Relaxed surfaces of TaNb2Au (Cmmm)

Miller indices refer to the conventional cell with roughly a = 3.5 Å, b = 4.5 Å, c = 9.3 Å. A slab's termination, or an adsorbate's site, needn't be the most stable one. Unless it was free, the lattice is the bulk crystal's, which may come from another functional.

A (001) slab (2 Au, 4 Nb and 2 Ta atoms), relaxed in r2SCAN:
8
Lattice="2.803 0 0 1.288 5.4561 0 0 0 24.1684" pbc="T T F"
Au 0 0 7.719
Nb 1.584 1.454 9.756
Nb 2.507 4.002 9.756
Ta 0 0 12
Ta 0.644 2.728 12.168
Nb 1.863 1.274 14.412
Nb 2.228 4.182 14.412
Au 0.644 2.728 16.45

A (001) slab with CO added as an adsorbate (4 Au, 1 C, 8 Nb, 1 O and 4 Ta atoms), relaxed in r2SCAN with the first 10 atoms held:
18
Lattice="5.606 0 0 1.288 5.4561 0 0 0 24.1684" pbc="T T F"
Au 0 0 6.469
Au 2.803 0 6.469
Nb 1.584 1.454 8.506
Nb 4.387 1.454 8.506
Nb 2.507 4.002 8.506
Nb 5.31 4.002 8.506
Ta 0 0 10.75
Ta 2.803 0 10.75
Ta 0.644 2.728 10.918
Ta 3.447 2.728 10.918
Nb 4.51 1.479 13.148
Nb 2.397 3.961 13.223
Nb 5.186 4.241 13.217
Nb 1.743 1.203 13.28
C 5.539 0.087 14.253
O 2.312 5.353 14.947
Au 3.38 2.582 15.393
Au 6.166 2.773 15.354

A (001) slab with CO added as an adsorbate (4 Au, 1 C, 8 Nb, 1 O and 4 Ta atoms), relaxed in r2SCAN with the first 10 atoms held:
18
Lattice="5.606 0 0 1.288 5.4561 0 0 0 24.1684" pbc="T T F"
Au 0 0 6.469
Au 2.803 0 6.469
Nb 1.584 1.454 8.506
Nb 4.387 1.454 8.506
Nb 2.507 4.002 8.506
Nb 5.31 4.002 8.506
Ta 0 0 10.75
Ta 2.803 0 10.75
Ta 0.644 2.728 10.918
Ta 3.447 2.728 10.918
Nb 1.844 1.265 13.153
Nb 4.971 4.107 13.15
Nb 2.187 4.174 13.157
Nb 4.665 1.163 13.268
C 4.174 0.256 15.102
Au 0.637 2.665 15.204
Au 3.396 2.794 15.204
O 5.256 5.268 16.172

A (001) slab with CO added as an adsorbate (4 Au, 1 C, 8 Nb, 1 O and 4 Ta atoms), relaxed in r2SCAN with the first 10 atoms held:
18
Lattice="5.606 0 0 1.288 5.4561 0 0 0 24.1684" pbc="T T F"
Au 0 0 6.469
Au 2.803 0 6.469
Nb 1.584 1.454 8.506
Nb 4.387 1.454 8.506
Nb 2.507 4.002 8.506
Nb 5.31 4.002 8.506
Ta 0 0 10.75
Ta 2.803 0 10.75
Ta 0.644 2.728 10.918
Ta 3.447 2.728 10.918
Nb 1.822 1.329 13.166
Nb 4.659 1.283 13.164
Nb 5.074 4.131 13.165
Nb 2.23 4.172 13.163
Au 3.45 2.736 15.193
Au 0.646 2.729 15.371
C 0.646 2.534 17.4
O 0.642 2.285 18.51
